Relaxed crystal structures

Sc48C24N (P-31m), no spin, relaxed in r2SCAN:
{"group": "P-31m", "cell": {"a": 11.485, "c": 11.276}, "sites": [["N", "1a", 0, 0, 0], ["C", "2e", 0, 0, 0.26], ["C", "6k", 0.4975, 0, 0.2499], ["C", "4h", "1/3", "2/3", 0.2484], ["C", "12l", 0.168, 0.3325, 0.2473], ["Sc", "6k", 0.1571, 0, 0.1336], ["Sc", "6k", 0.6638, 0, 0.1396], ["Sc", "12l", 0.1662, 0.4975, 0.1392], ["Sc", "6k", 0.1684, 0, 0.6428], ["Sc", "6k", 0.6702, 0, 0.6444], ["Sc", "12l", 0.1667, 0.5009, 0.6429]]}

Sc50C25P (R-3m), no spin, relaxed in r2SCAN:
{"group": "R-3m", "cell": {"a": 16.712, "c": 16.69}, "sites": [["P", "3a", 0, 0, 0], ["C", "3b", 0, 0, 0.5], ["C", "18g", 0.1997, 0, 0.5], ["C", "18g", 0.3997, 0, 0.5], ["C", "18h", 0.1992, 0.8008, 0.4972], ["C", "18h", 0.4011, 0.5989, 0.4952], ["Sc", "6c", 0, 0, 0.2428], ["Sc", "36i", 0.2013, 0.0002, 0.2424], ["Sc", "36i", 0.4005, -0.0002, 0.2398], ["Sc", "18h", 0.2006, 0.7994, 0.2413], ["Sc", "18h", 0.3999, 0.6001, 0.2404], ["Sc", "18h", 0.5994, 0.4006, 0.2361], ["Sc", "18h", 0.7995, 0.2005, 0.2391]]}
